Relaxed structures: amorphous SiO2/HfO2 with an oxide layer of 50% B and 50% Sn

Each slab has the added oxide between SiO2 below and HfO2 above. Learned potentials melted, quenched and relaxed it. DFT then relaxed only its middle, for up to 12 steps.

A slab (B4Hf24O110Si24Sn4), relaxed in r2SCAN:
166
Lattice="10.5 0 0 0 10.5 0 0 0 29" pbc="T T F"
O 6.931 1.698 5.136
O 6.355 4.455 5.365
O 7.755 9.486 5.36
O 8.863 3.273 5.485
O 6.727 7.056 5.635
O 9.401 7.14 5.723
Si 7.271 3.165 5.78
Si 6.895 0.259 5.937
O 5.298 10.439 5.94
O 0.881 2.665 5.973
O 4.234 6.1 6.05
Si 8.002 7.991 6.022
Si 5.842 5.8 6.181
O 1.516 6.285 6.189
O 3.029 1.208 6.558
Si 10.006 3.238 6.622
O 3.01 3.944 6.58
Si 10.464 6.344 6.729
Si 2.876 5.554 6.774
Si 2.219 2.569 6.892
Si 4.367 0.51 7.143
O 10.113 4.796 7.068
O 7.133 3.147 7.393
O 7.339 0.576 7.496
O 8.03 8.326 7.606
O 6.109 5.636 7.768
O 9.803 2.257 7.941
O 5.075 1.674 8.046
O 4.183 9.731 8.105
O 10.271 7.116 8.153
Si 6.678 1.872 8.263
O 2.779 5.827 8.373
O 1.797 2.549 8.472
Si 8.895 7.682 8.811
O 5.745 7.855 9.074
Si 0.349 2.321 9.187
Si 6.422 6.396 9.154
O 8.016 6.508 9.45
Si 4.524 8.839 9.452
O 7.023 2.081 9.788
O 9.25 8.886 9.81
Si 2.661 6.354 9.903
O 3.289 7.871 9.918
O 10.225 3.508 10.1
O 0.504 1.049 10.19
O 5.944 5.568 10.415
O 1.154 6.405 10.521
O 5.027 9.736 10.735
O 3.428 5.241 10.818
Si 6.672 2.472 11.32
Si 4.894 4.948 11.448
Si 8.995 8.928 11.402
O 5.333 3.373 11.53
Si 9.584 3.542 11.593
O 7.405 9.001 11.655
Si 0.267 0.882 11.798
O 7.988 3.302 11.787
Si 0.271 6.368 11.88
Si 6.128 9.957 11.929
O 6.487 1.04 12.045
O 9.696 7.584 11.959
O 9.619 10.274 12.026
O 9.937 5.006 12.133
O 10.305 2.32 12.401
O 1.578 0.387 12.594
O 4.965 5.767 12.841
O 1.261 6.507 13.153
O 5.716 9.559 13.454
O 3.408 9.311 13.603
Si 1.98 10.02 13.899
B 4.801 5.459 14.175
O 0.897 8.857 14.181
B 4.597 9.539 14.218
O 4.985 4.133 14.48
Si 0.807 7.272 14.507
O 9.722 6.989 14.822
O 4.481 6.428 15.09
O 2.158 0.428 15.216
O 6.413 1.95 15.588
O 4.685 9.802 15.581
O 1.635 6.672 15.751
O 10.113 2.04 16.056
Sn 4.913 3.303 16.248
O 8.187 0.31 16.355
Sn 9.109 6.32 16.505
O 7.202 6.718 16.461
Hf 8.096 2.477 16.604
O 9.521 4.396 16.741
Hf 3.363 6.516 16.728
Hf 6.116 0.211 16.787
O 0.866 9.297 16.88
Sn 10.079 0.235 17.033
O 4.257 1.551 16.959
O 3.617 4.562 17.036
Hf 2.907 10.417 16.978
O 6.778 4.054 17.106
B 6.429 7.365 17.35
O 3.115 8.462 17.415
Sn 0.399 3.174 17.678
O 6.602 8.713 17.651
O 1.416 1.327 17.794
O 6.855 1.593 18.098
O 5.399 6.762 18.094
O 9.721 7.197 18.145
O 9.223 2.273 18.394
B 6.704 4.308 18.466
O 2.036 6.468 18.557
O 4.9 10.419 18.641
Hf 1.169 8.346 18.66
O 9.759 10.059 18.91
O 1.8 3.517 19.026
O 7.488 5.206 19.134
O 5.638 3.803 19.159
O 2.14 9.974 19.346
Hf 5.81 8.861 19.606
Hf 5.688 1.635 19.776
Hf 1.99 1.391 19.865
O 10.279 4.86 19.942
Hf 9.074 6.365 19.935
Hf 8.831 0.998 20.003
Hf 1.763 5.322 20.11
Hf 5.293 5.819 20.058
O 7.01 10.357 20.175
O 3.795 2.049 20.428
O 0.318 7.5 20.427
O 7.187 7.459 20.395
O 4.308 7.672 20.377
O 0.19 1.88 20.516
O 7.391 2.388 20.539
O 3.674 4.948 20.481
O 2.036 1.035 22.089
O 5.539 1.036 22.089
O 9.034 1.03 22.086
O 2.03 6.284 22.087
O 5.537 6.287 22.084
O 9.04 6.279 22.085
O 2.037 3.561 22.278
O 5.536 3.562 22.275
O 9.036 3.556 22.281
O 2.037 8.811 22.279
O 5.536 8.812 22.276
O 9.038 8.807 22.278
Hf 0.287 2.442 22.57
Hf 3.786 2.445 22.57
Hf 7.285 2.443 22.571
Hf 0.286 7.691 22.571
Hf 3.785 7.696 22.568
Hf 7.285 7.694 22.566
Hf 2.036 5.028 23.669
Hf 5.536 5.029 23.666
Hf 9.036 5.027 23.669
Hf 2.037 10.278 23.671
Hf 5.537 10.279 23.669
Hf 9.036 10.276 23.669
O 0.284 1.067 24.041
O 3.787 1.07 24.041
O 7.287 1.069 24.045
O 0.283 6.318 24.046
O 3.784 6.32 24.037
O 7.286 6.321 24.037
O 0.287 3.877 24.096
O 3.787 3.879 24.096
O 7.283 3.88 24.096
O 0.287 9.127 24.097
O 3.787 9.128 24.097
O 7.285 9.128 24.093

A slab (B4Hf24O110Si24Sn4), relaxed in r2SCAN:
166
Lattice="10.5 0 0 0 10.5 0 0 0 29" pbc="T T F"
O 0.493 5.216 5.246
O 2.573 7.153 5.434
O 10.473 7.84 5.689
O 10.097 2.412 5.849
Si 1.056 6.641 5.871
O 5.292 7.533 5.953
O 3.752 9.564 5.986
O 7.954 8.522 6.099
Si 0.107 3.94 6.238
O 7.368 5.939 6.314
Si 3.743 7.962 6.286
O 5.491 1.182 6.452
Si 6.806 7.455 6.569
Si 9.496 8.738 6.641
O 10.063 10.273 6.576
O 2.925 1.389 6.725
Si 4.159 0.345 6.878
O 1.523 3.655 6.942
O 8.011 1.134 6.986
Si 9.605 1.288 6.958
O 6.892 3.44 7.106
O 9.396 4.462 7.176
Si 7.82 4.749 7.339
Si 6.64 1.864 7.383
O 1.114 6.364 7.463
Si 2.595 2.684 7.615
O 3.906 3.559 7.935
O 3.295 7.754 7.85
O 6.683 7.696 8.181
O 9.544 8.254 8.202
O 5.128 5.672 8.403
O 4.412 10.347 8.414
O 10.08 1.79 8.452
Si 2.109 6.927 8.595
O 6.284 1.548 8.949
O 7.615 5.301 8.857
O 7.293 9.799 8.93
O 2.072 2.208 9.052
Si 4.027 4.717 9.056
Si 6.416 6.373 9.065
Si 5.874 0.036 9.225
O 2.697 5.588 9.307
Si 0.778 1.352 9.499
Si 8.613 8.995 9.474
O 1.512 10.398 9.58
O 1.447 7.814 9.744
O 9.544 10.068 10.245
O 4.44 4.079 10.512
Si 1.864 9.146 10.549
O 5.964 6.676 10.564
O 8.083 8.042 10.73
O 5.602 10.435 10.783
O 0.31 1.872 10.999
O 3.442 8.989 10.983
O 2.799 2.355 11.691
Si 6.854 7.454 11.662
Si 4.709 9.555 11.772
Si 4.02 3.401 11.915
O 1.125 9.273 11.964
Si 1.28 2.364 12.235
Sn 9.912 10.25 12.305
O 5.789 8.5 12.368
O 5.237 2.499 12.531
O 7.368 6.414 12.742
O 4.246 0.285 12.82
O 0.983 3.855 12.792
B 5.287 1.29 13.12
O 3.521 4.443 13.069
O 1.095 1.107 13.27
O 1.794 6.41 13.368
Si 2.03 4.835 13.644
B 1.83 7.689 13.886
O 6.24 0.909 13.984
O 3.036 8.401 14.025
Hf 2.648 0.162 14.337
Si 7.661 6.274 14.347
O 0.734 8.311 14.376
O 8.706 5.052 14.572
O 8.394 7.647 14.752
B 6.023 10.474 15.021
O 2.918 1.869 15.178
O 1.694 4.494 15.197
O 6.282 6.065 15.172
O 4.719 10.054 15.197
O 9.886 10.368 15.514
O 0.027 2.544 15.677
O 7.045 10.028 15.75
Hf 10.068 4.584 15.887
Hf 9.86 8.315 15.854
O 3.624 6.381 16.03
Hf 3.837 8.371 16.023
O 2.362 9.902 16.15
O 6.017 3.323 16.325
Si 9.873 1.22 16.362
O 0.278 6.455 16.416
Hf 5.269 5.053 16.55
Hf 2.161 2.741 16.816
O 8.523 1.47 17.212
O 3.441 4.205 17.264
O 8.862 4.204 17.411
Hf 2.163 5.94 17.48
O 8.314 8.13 17.55
O 5.322 8.432 17.456
O 0.496 1.1 17.619
O 2.567 8.04 17.63
O 0.92 4.275 17.71
O 0.237 8.749 17.688
Sn 7.04 9.707 17.744
O 6.048 0.977 17.824
Hf 7.088 2.856 17.967
O 3.012 1.424 18.125
O 6.512 5.083 18.159
Hf 1.841 9.996 18.183
B 7.037 5.998 19.048
O 3.463 6.442 18.997
Hf 9.899 4.48 19.196
Hf 9.604 8.058 19.194
O 8.55 10.043 19.182
Hf 4.668 1.039 19.269
O 8.369 6.128 19.343
Sn 4.565 8.086 19.343
Sn 9.703 1.203 19.377
O 3.39 9.742 19.421
O 8.491 2.844 19.535
O 0.435 6.381 19.506
O 5.756 2.708 19.633
O 6.11 6.746 19.74
O 5.879 9.743 19.703
O 0.516 2.793 19.793
O 0.556 9.974 19.798
O 4.637 1.113 21.397
O 9.887 1.111 21.393
O 4.637 4.617 21.399
O 9.889 4.612 21.389
O 4.636 8.113 21.399
O 9.886 8.111 21.39
O 1.917 1.11 21.596
O 7.167 1.11 21.583
O 1.918 4.609 21.593
O 7.167 4.61 21.584
O 1.917 8.112 21.595
O 7.164 8.108 21.591
Hf 0.804 2.859 21.878
Hf 6.052 2.859 21.874
Hf 0.805 6.36 21.875
Hf 6.05 6.357 21.882
Hf 0.803 9.859 21.878
Hf 6.052 9.86 21.877
Hf 3.391 1.11 22.984
Hf 8.638 1.108 22.975
Hf 3.389 4.61 22.985
Hf 8.64 4.607 22.974
Hf 3.389 8.11 22.986
Hf 8.641 8.106 22.976
O 9.935 2.862 23.349
O 9.936 6.357 23.346
O 9.936 9.856 23.349
O 2.244 2.86 23.41
O 4.687 2.863 23.351
O 7.494 2.857 23.398
O 2.244 6.361 23.405
O 4.687 6.361 23.361
O 7.494 6.356 23.404
O 2.245 9.861 23.409
O 4.689 9.862 23.355
O 7.495 9.861 23.398

A slab (B4Hf24O110Si24Sn4), relaxed in r2SCAN:
166
Lattice="10.5 0 0 0 10.5 0 0 0 29" pbc="T T F"
O 1.267 0.123 5.281
O 0.49 7.967 5.385
O 6.557 0.323 5.475
O 2.345 2.781 5.453
O 9.202 10.196 5.521
O 3.813 0.568 5.593
O 9.549 5.747 5.773
Si 2.338 1.19 5.91
O 1.743 5.409 5.938
O 5.148 8.707 5.882
Si 0.176 9.542 5.853
O 7.135 4.186 6.099
Si 5.132 10.328 6.138
O 4.388 4.452 6.166
Si 0.481 6.482 6.171
O 7.004 6.656 6.194
Si 2.765 4.144 6.308
Si 7.849 10.387 6.406
Si 8.097 5.47 6.474
Si 6.256 7.944 6.813
Si 5.749 4.013 6.989
O 7.51 8.94 7.077
O 1.971 1.234 7.494
O 5.652 2.505 7.543
O 0.181 9.492 7.467
O 7.8 0.941 7.668
O 0.517 6.892 7.745
O 5.297 0.058 7.764
O 2.685 3.723 7.878
O 8.501 5.274 8.05
O 5.387 7.601 8.144
Si 6.307 1.23 8.315
O 5.978 4.854 8.38
Si 0.326 8.301 8.535
Si 2.272 2.344 8.623
Si 7.326 5.23 9.19
O 9.567 8.17 9.546
O 1.624 8.682 9.524
O 3.46 1.74 9.551
O 0.989 2.513 9.682
Si 5.907 7.666 9.659
O 7.171 6.684 9.845
O 6.389 1.3 9.891
O 6.463 9.13 10.081
O 7.548 4.204 10.393
O 4.637 7.103 10.443
O 9.257 10.437 10.772
Si 6.216 0.007 10.873
Si 3.473 1.084 11.027
Si 9.443 8.819 11.033
Si 1.812 9.044 11.121
O 8.614 2.13 11.247
O 4.635 10.488 11.197
O 2.02 0.261 11.273
Sn 0.221 2.039 11.433
B 8.585 0.714 11.787
Si 7.645 3.4 11.775
O 0.387 8.667 11.773
O 8.282 8.215 11.948
O 3.037 8.379 11.919
Si 4.256 7.26 11.997
O 7.272 0.296 12.065
O 3.677 2.288 12.071
O 6.231 2.993 12.432
O 0.386 3.615 12.617
O 3.696 5.867 12.554
O 5.691 7.719 12.693
O 8.548 4.18 12.847
O 9.682 0.884 12.891
Si 4.895 2.394 13.197
B 9.857 4.326 13.25
Si 7.256 7.942 13.199
O 5.088 0.885 13.693
O 7.967 6.656 13.925
O 7.199 9.182 14.205
O 10.137 5.169 14.296
O 4.285 3.297 14.397
Sn 3.389 5.456 14.449
O 0.891 9.351 14.477
O 1.701 1.471 14.706
O 2.28 7.071 14.704
Hf 10.468 0.563 14.823
O 5.241 5.774 14.959
Sn 5.834 10.297 15.146
O 2.111 4.182 15.235
Si 8.929 6.41 15.243
Si 1.226 8.063 15.39
O 10.202 7.399 15.679
Hf 2.951 2.363 15.82
O 6.956 1.074 16.003
O 9.752 2.255 15.954
O 5.083 8.761 16.145
O 4.07 0.662 16.231
Hf 0.346 4.186 16.326
O 8.877 5.094 16.268
Sn 5.867 6.973 16.319
O 7.893 7.414 16.279
O 9.64 10.169 16.441
O 1.714 8.566 16.859
Hf 8.453 1.29 17.29
O 1.631 2.664 17.33
O 1.252 5.676 17.271
B 4.327 0.778 17.587
O 4.18 6.7 17.578
Hf 9.176 8.549 17.628
O 6.54 5.846 17.8
O 7.399 3.013 17.899
O 7.632 9.723 18.002
O 4.474 2.029 18.067
Hf 8.262 4.898 18.249
Hf 3.217 8.297 18.173
O 10.11 4.071 18.413
O 4.342 10.151 18.378
O 9.44 6.648 18.62
O 9.616 1.547 18.911
Hf 0.805 5.954 19.146
Hf 0.754 2.504 19.215
O 10.288 9.319 19.183
Hf 5.9 2.839 19.318
Hf 5.396 6.155 19.448
Hf 6.122 9.492 19.411
O 4.626 4.364 19.497
O 1.953 7.597 19.611
O 4.594 8.044 19.679
O 1.446 0.527 19.845
O 6.679 0.927 19.825
O 1.686 4.289 19.878
O 7.172 4.512 19.908
O 7.087 7.789 19.851
B 0.547 9.97 20.028
O 0.625 2.603 21.469
O 5.871 2.609 21.475
O 0.617 6.107 21.473
O 5.869 6.103 21.46
O 0.618 9.598 21.475
O 5.871 9.599 21.468
O 3.149 2.602 21.668
O 8.398 2.606 21.663
O 3.142 6.103 21.661
O 8.396 6.106 21.672
O 3.146 9.601 21.663
O 8.397 9.607 21.676
Hf 2.034 0.852 21.954
Hf 7.285 0.856 21.959
Hf 2.033 4.352 21.952
Hf 7.282 4.356 21.953
Hf 2.028 7.853 21.957
Hf 7.284 7.855 21.953
Hf 4.619 6.102 23.045
Hf 4.617 2.603 23.058
Hf 9.868 2.605 23.052
Hf 9.867 6.104 23.06
Hf 4.617 9.6 23.05
Hf 9.869 9.604 23.062
O 0.662 0.854 23.425
O 5.91 0.852 23.426
O 0.662 4.356 23.425
O 5.911 4.359 23.425
O 5.91 7.849 23.421
O 0.661 7.855 23.435
O 3.471 0.851 23.481
O 8.722 0.861 23.487
O 3.471 4.354 23.479
O 8.72 4.353 23.482
O 3.47 7.852 23.477
O 8.719 7.855 23.487

A slab (B4Hf24O110Si24Sn4), relaxed in r2SCAN:
166
Lattice="10.5 0 0 0 10.5 0 0 0 29" pbc="T T F"
O 7.506 3.908 5.129
O 5.923 6.235 5.319
O 10.264 2.8 5.407
Si 8.931 3.667 5.916
Si 6.281 4.722 5.891
O 3.517 6.931 5.948
O 1.143 0.468 6.037
O 2.437 2.69 6.043
O 4.933 3.802 5.963
O 5.306 8.948 5.961
O 9.44 5.187 6.226
Si 5.055 7.336 6.185
O 4.754 1.205 6.255
Si 0.943 2.064 6.322
O 1.452 8.335 6.443
Si 3.985 2.627 6.592
O 1.377 5.684 6.768
Si 4.836 10.209 6.92
Si 2.263 7.018 6.951
Si 1.723 9.815 7.022
O 8.547 2.899 7.299
O 3.308 9.922 7.347
O 6.855 5.044 7.38
Si 10.419 5.594 7.447
O 5.298 7.05 7.772
O 0.447 2.175 7.892
O 3.798 2.827 8.196
O 10.167 6.987 8.223
O 5.816 10.239 8.225
Si 6.586 6.3 8.364
O 7.691 7.498 8.429
O 1.031 9.946 8.444
Si 9.658 3 8.477
O 2.628 7.058 8.532
O 10.247 4.505 8.629
O 6.337 2.287 8.77
Si 9.067 7.497 9.268
Si 6.214 0.765 9.395
Si 4.833 2.613 9.392
O 9.288 9.063 9.473
Si 0.244 9.657 9.79
O 9.086 2.459 9.881
O 6.341 5.875 9.906
Si 2.336 7.485 10.108
O 4.81 1.158 10.177
O 7.499 0.397 10.318
O 4.724 3.898 10.286
O 1.155 8.571 10.521
O 9.353 6.642 10.611
O 10.292 0.4 10.73
O 1.621 6.128 10.679
Si 8.861 1.146 10.787
O 3.604 8.236 10.838
Si 5.884 4.769 10.99
O 7.169 3.843 11.317
Si 0.157 5.953 11.395
O 10.281 4.377 11.549
O 5.184 5.223 12.347
Si 3.796 9.008 12.32
O 8.629 1.62 12.401
O 3.658 0.152 12.495
Sn 8.675 3.794 12.501
O 5.345 8.717 12.7
O 0.228 6.606 12.856
O 4.019 2.8 13.152
O 2.646 8.376 13.238
O 7.684 9.097 13.391
B 6.399 8.434 13.546
O 10.245 10.045 13.54
Si 3.446 1.341 13.607
Si 4.747 4.238 13.622
O 1.793 1.395 13.88
Sn 0.869 8.063 13.998
Sn 8.314 0.344 14.093
O 6.162 3.923 14.347
O 8.987 4.316 14.269
O 3.729 5.194 14.387
O 6.39 7.478 14.523
Si 0.712 0.444 14.576
O 4.064 0.912 15.046
O 9.87 1.35 15.118
O 9.771 7.503 15.137
O 1.738 7.04 15.532
O 1.225 9.75 15.521
O 7.287 1.855 15.619
O 7.377 10.086 15.673
Hf 10.068 5.39 15.77
Hf 3.851 6.552 15.821
Hf 7.815 7.908 15.935
O 4.361 8.457 15.959
Hf 6.981 4.083 16.188
O 8.054 5.879 16.246
B 6.896 0.731 16.317
B 3.877 1.543 16.286
O 1.197 4.302 16.261
O 4.173 2.829 16.457
O 5.411 5.332 16.65
Si 9.726 2.11 16.708
O 9.125 3.603 16.701
O 0.834 2.096 16.96
Hf 0.742 8.271 17.047
B 1.483 3.324 17.13
O 9.375 9.106 17.119
O 3.382 0.722 17.32
O 6.058 0.548 17.385
O 3.103 5.859 17.544
O 10.368 6.444 17.462
O 6.569 8.093 17.48
O 9.049 1.118 17.705
Hf 4.485 9.338 17.652
O 6.416 3.276 18.003
O 2.59 8.517 18.017
Hf 4.344 4.203 18.082
O 2.31 3.314 18.234
Hf 9.461 10.087 19.019
O 0.311 8.449 19.088
Hf 2.731 1.465 19.242
Hf 6.124 1.628 19.239
Hf 2.863 6.895 19.285
O 4.713 8.066 19.269
Hf 9.754 6.77 19.367
Sn 6.604 7.393 19.393
O 4.403 2.735 19.485
O 4.479 0.278 19.639
O 0.969 0.502 19.619
O 7.898 5.824 19.635
O 8.325 8.386 19.588
O 4.374 5.526 19.724
O 7.769 0.47 19.797
O 1.069 5.874 19.792
O 2.718 1.645 21.409
O 6.219 1.649 21.409
O 9.719 1.644 21.41
O 2.717 6.892 21.393
O 6.215 6.896 21.392
O 9.721 6.893 21.396
O 2.718 4.363 21.594
O 6.22 4.368 21.596
O 9.722 4.363 21.592
O 2.717 9.618 21.6
O 6.22 9.621 21.604
O 9.718 9.617 21.6
Hf 0.968 0.232 21.892
Hf 4.468 0.232 21.891
Hf 7.97 0.233 21.893
Hf 0.971 5.48 21.875
Hf 4.468 5.479 21.875
Hf 7.972 5.479 21.873
Hf 2.719 2.895 22.991
Hf 6.22 2.897 22.991
Hf 9.721 2.897 22.991
Hf 2.717 8.139 22.982
Hf 6.218 8.139 22.982
Hf 9.718 8.141 22.983
O 7.967 6.845 23.346
O 0.972 1.598 23.368
O 4.47 1.597 23.367
O 7.97 1.6 23.368
O 0.969 4.042 23.41
O 4.468 4.04 23.407
O 7.972 4.042 23.406
O 0.972 6.843 23.352
O 4.467 6.842 23.35
O 0.966 9.285 23.413
O 4.467 9.283 23.412
O 7.969 9.285 23.415

A slab (B4Hf24O110Si24Sn4), relaxed in r2SCAN:
166
Lattice="10.5 0 0 0 10.5 0 0 0 29" pbc="T T F"
O 7.592 0.254 5.288
O 5.003 0.852 5.278
O 8.409 8.034 5.293
O 10.147 10.115 5.514
O 2.281 0.068 5.564
O 4.732 4.597 5.728
O 7.334 5.437 5.665
O 6.743 2.852 5.833
Si 8.635 9.6 5.815
Si 6.46 1.243 5.948
O 3.147 2.494 6.031
O 2.041 4.934 6.001
Si 3.574 0.929 6.076
O 9.927 5.965 6.098
Si 8.407 6.592 6.123
Si 6.264 4.363 6.283
Si 3.355 4.049 6.416
Si 0.918 10.482 6.462
Si 0.693 5.272 6.869
O 0.814 1.424 7.185
O 8.428 9.501 7.424
O 6.341 0.931 7.54
O 0.218 3.897 7.534
O 3.861 0.274 7.552
O 7.872 6.981 7.615
O 5.873 8.886 7.731
O 0.94 9.397 7.666
O 6.105 4.55 7.915
O 3.555 4.084 8.042
O 1.153 6.205 8.097
Si 7.405 8.448 8.12
Si 5.293 10.36 8.193
Si 0.314 2.493 8.275
O 9.287 2.164 8.668
Si 4.897 4.13 8.955
Si 0.803 9.489 9.281
O 5.276 2.695 9.573
O 1.191 2.474 9.668
Si 0.975 6.473 9.683
O 7.516 8.357 9.715
O 10.001 10.382 9.692
O 4.917 10.304 9.767
Si 9.011 1.162 9.916
O 3.93 7.902 9.92
O 0.568 8.017 9.867
O 2.222 10.004 9.898
O 7.389 1.161 10.039
O 4.765 5.319 10.028
O 10.293 5.654 10.438
Si 3.674 9.435 10.373
O 2.297 6.034 10.507
Si 6.444 2.356 10.644
Si 3.85 6.466 10.702
B 7.785 7.63 10.832
O 7.219 3.761 10.927
O 7.259 6.4 11.083
Si 1.625 2.686 11.229
O 3.197 3.08 11.33
O 9.408 1.683 11.41
O 8.493 8.33 11.789
Si 7.4 5.006 11.949
O 0.701 3.754 11.988
Si 10.398 5.157 11.993
O 3.782 9.562 11.964
O 5.845 1.887 12.058
O 1.688 1.358 12.238
O 4.333 6.671 12.214
O 8.895 4.921 12.537
B 7.804 9.074 12.692
O 7.789 10.422 12.685
Si 8.917 1.084 12.836
Sn 4.077 2.108 12.804
O 0.574 6.167 13.051
O 6.346 5.064 13.205
O 10.13 0.28 13.522
Si 3.453 9.653 13.554
Si 1.158 0.707 13.669
O 7.078 8.386 13.666
O 8.529 2.281 13.821
Hf 5.379 7.089 13.838
O 1.865 9.766 13.822
O 4.084 0.571 13.997
O 3.921 3.361 14.319
O 3.987 8.377 14.325
O 1.447 1.772 14.842
Hf 0.693 6.047 15.026
Sn 5.665 4.091 15.052
O 8.545 6.648 15.24
O 4.987 5.923 15.341
O 6.132 2.198 15.401
O 2.064 4.865 15.493
O 8.165 10.458 15.605
Hf 7.972 1.887 15.661
O 7.552 4.403 15.73
B 8.53 5.337 15.672
Sn 7.859 8.541 15.672
O 9.829 4.744 15.853
Hf 2.534 2.947 16.022
O 5.995 8.192 16.007
O 0.483 7.432 16.401
O 4.702 3.886 17.058
O 3.443 1.688 17.285
O 8.726 2.469 17.538
O 1.237 3.303 17.544
Hf 4.787 7.736 17.466
O 3.312 8.974 17.539
B 4.722 5.133 17.576
O 8.534 8.635 17.584
O 3.563 5.905 17.67
Hf 10.013 4.066 17.894
O 8.679 5.713 17.889
O 5.808 5.839 18.085
Hf 10.125 7.412 18.146
O 6.175 1.066 18.683
Hf 4.44 2.117 18.825
O 0.635 5.673 18.808
O 5.869 8.494 18.911
O 0.719 8.716 19.073
Hf 7.704 2.114 19.317
Sn 2.571 9.258 19.323
O 6.349 3.642 19.386
Hf 7.372 5.387 19.359
Hf 2.515 5.552 19.378
Hf 7.612 9.15 19.353
O 3.568 0.437 19.81
O 8.627 0.36 19.837
O 3.531 3.876 19.752
O 8.916 3.912 19.769
O 3.347 7.373 19.839
O 8.562 7.396 19.849
O 2.292 2.138 21.474
O 7.541 2.142 21.485
O 2.289 5.642 21.478
O 7.537 5.644 21.491
O 2.288 9.133 21.474
O 7.535 9.137 21.487
O 4.821 2.138 21.675
O 10.068 2.14 21.679
O 4.819 5.638 21.672
O 10.066 5.639 21.679
O 4.817 9.135 21.68
O 10.064 9.135 21.683
Hf 3.707 0.386 21.957
Hf 8.956 0.387 21.969
Hf 3.705 3.887 21.957
Hf 8.953 3.888 21.972
Hf 3.702 7.386 21.96
Hf 8.949 7.387 21.973
Hf 1.046 2.136 23.062
Hf 6.29 2.136 23.069
Hf 1.04 5.636 23.065
Hf 6.285 5.637 23.072
Hf 1.044 9.133 23.064
Hf 6.289 9.135 23.072
O 2.339 0.384 23.428
O 7.586 0.389 23.44
O 2.339 3.883 23.431
O 7.585 3.884 23.446
O 2.339 7.389 23.438
O 5.144 0.388 23.491
O 10.399 0.387 23.491
O 5.142 3.889 23.489
O 10.398 3.89 23.493
O 5.142 7.383 23.491
O 7.585 7.391 23.452
O 10.396 7.384 23.496
